Computed properties of CdAl4As4Se (R3m)

This crystal was built from CdAl4As4S (R3m; itself a constructed crystal) by replacing S by Se.

Structure relaxed by r2SCAN in our DFT code. Also run on that structure: the hybrid HSE06 (our DFT code).

Computing times, on virtual CPUs of a shared AMD EPYC server
Method | k-points | One run
r2SCAN (our DFT code) | 7×7×7 | 2.2 min on 1 CPU
SCAN (VASP) | 7×7×7 | not given
CAM-B3LYP (VASP) | 4×4×4 | not given
HSE06 (our DFT code) | 4×4×4 | 90 s on 2 CPUs
One run is the wall time to compute the 10-atom cell from scratch, at fixed geometry with those k-points, plus any analysis of its bands, orbitals and charges, which differs between methods. Semilocal runs correct the energies, forces and stresses of HSE06 (our DFT code) for a coarse k-mesh, and a single run's time leaves them out.

For the thermal conductivity, force constants were fitted to randomly displaced supercells, with k-meshes of their own, for the phonons' Boltzmann equation with three-phonon, four-phonon and isotope scattering. The crystal is perfect, ordered and at its 0 K volume, and conduction and scattering by electrons are left out. With r2SCAN or PBEsol, half of about 90 measured crystals came within a fifth and nine in ten within a factor of 2, not counting the softest and most anharmonic, for which no value is given. A learned potential lacks long-range dipole forces, and is typically 10 to 25% from DFT. The HSE06 k-mesh is coarse, which can put its gap about 0.05 eV off.

Method | Band gap (eV) | Formation energy (eV/atom) | Volume per atom (Å³) | Mean lattice thermal conductivity at 300 K (W/(m K))
r2SCAN | 1.94 | −0.648 | 23.85 | 15.6
HSE06 | 2.25 | n/a | n/a | n/a

In r2SCAN the gap is indirect; the valence edge is mainly As p; the conduction edge is mainly Al p and As s. CAM-B3LYP typically makes a semiconductor's gap 2.5 eV too wide. The hybrid CAM-B3LYP in the program VASP disagrees on the band gap, giving 5.84 eV. PBEsol in our DFT code disagrees on the formation energy, giving −0.457 eV/atom. LMBJ in the program VASP has no result, as it failed a test of convergence.

At 0 K, r2SCAN finds no imaginary vibration at the zone centre.

The crystal is trigonal (R3m). Its primitive cell in POSCAR format:
CdAl4As4Se
1.0
-4.0502 0 0
2.0251 -3.5076 0
2.0251 1.1692 16.7854
Al Se As Cd
4 1 4 1
Direct
0.6014 0.8007 0.4021
0.1937 0.5968 0.7905
0.805 0.4025 0.2074
0.3977 0.1989 0.5966
0.289 0.6445 0.9335
0.6995 0.8497 0.5492
0.9031 0.4516 0.3547
0.4959 0.2479 0.7438
0.1073 0.0537 0.161
0.0049 0.0024 0.0073